Relaxed structures from a DFT study of a free-standing 0.96 nm diameter [001] nanowire of CuAl2 (I4/mcm); 24 atoms per repeat

They can include metastable forms, forms that only their symmetry keeps from distorting, and reference structures, such as a clean host or a free molecule. Many lattices were held, and may come from another functional.

A wire (16 Al and 8 Cu atoms), relaxed in PBEsol:
24
Lattice="4.7938 0 0 0 20.3 0 0 -10.15 17.5803" pbc="T F F"
Al 2.392 4.184 4.648
Al 4.789 2.878 4.977
Al 2.392 6.789 5.311
Al 2.393 1.838 6.219
Al 4.789 6.056 6.257
Cu 1.197 4.009 6.975
Cu 3.587 4.01 6.976
Cu 1.207 8.014 7.162
Cu 3.578 8.014 7.163
Al 4.788 1.837 7.663
Al 2.392 5.954 7.989
Al 2.392 3.094 9.021
Al 4.789 4.672 9.15
Al 4.789 7.408 9.232
Al 2.392 8.638 9.282
Al 4.789 1.865 10.326
Al 2.392 5.965 10.521
Cu 1.188 3.901 11.275
Cu 3.597 3.901 11.276
Cu 1.188 7.927 11.349
Cu 3.596 7.926 11.35
Al 2.391 1.721 11.435
Al 4.789 5.965 12.276
Al 2.392 5.235 13.13

A wire (16 Al and 8 Cu atoms), relaxed in PBEsol:
24
Lattice="4.7938 0 0 0 20.3 0 0 -10.15 17.5803" pbc="T F F"
Al 2.397 4.14 4.618
Al 0 2.863 4.973
Al 2.397 6.741 5.314
Al 2.397 1.829 6.233
Al 0 6.055 6.252
Cu 1.203 4.012 6.958
Cu 3.591 4.012 6.958
Cu 1.213 7.998 7.167
Cu 3.581 7.998 7.166
Al 0 1.849 7.672
Al 2.397 5.943 7.996
Al 2.397 3.1 9.016
Al 0 4.668 9.141
Al 0 7.403 9.238
Al 2.397 8.638 9.282
Al 0 1.881 10.333
Al 2.397 5.979 10.526
Cu 1.192 3.92 11.276
Cu 3.601 3.92 11.276
Al 2.397 1.738 11.434
Cu 1.193 7.939 11.354
Cu 3.601 7.939 11.354
Al 0 5.983 12.291
Al 2.397 5.249 13.135

A wire (16 Al and 8 Cu atoms), relaxed in r2SCAN:
24
Lattice="4.7938 0 0 0 20.3 0 0 -10.15 17.5803" pbc="T F F"
Al 2.397 3.998 4.544
Al 0 2.755 5.012
Al 2.397 6.556 5.378
Al 2.397 1.836 6.283
Al 0.001 6.122 6.356
Cu 1.205 4.058 6.89
Cu 3.589 4.059 6.889
Cu 1.222 8.024 7.202
Cu 3.572 8.023 7.202
Al 0 1.908 7.668
Al 2.397 5.951 8.034
Al 2.397 3.143 8.965
Al 0 4.679 9.106
Al 0 7.434 9.276
Al 2.397 8.655 9.328
Al 0 1.872 10.319
Al 2.397 6.019 10.553
Cu 1.194 3.918 11.23
Cu 3.599 3.918 11.229
Al 2.397 1.732 11.363
Cu 1.192 7.973 11.391
Cu 3.602 7.973 11.392
Al 0 5.977 12.245
Al 2.397 5.217 13.108
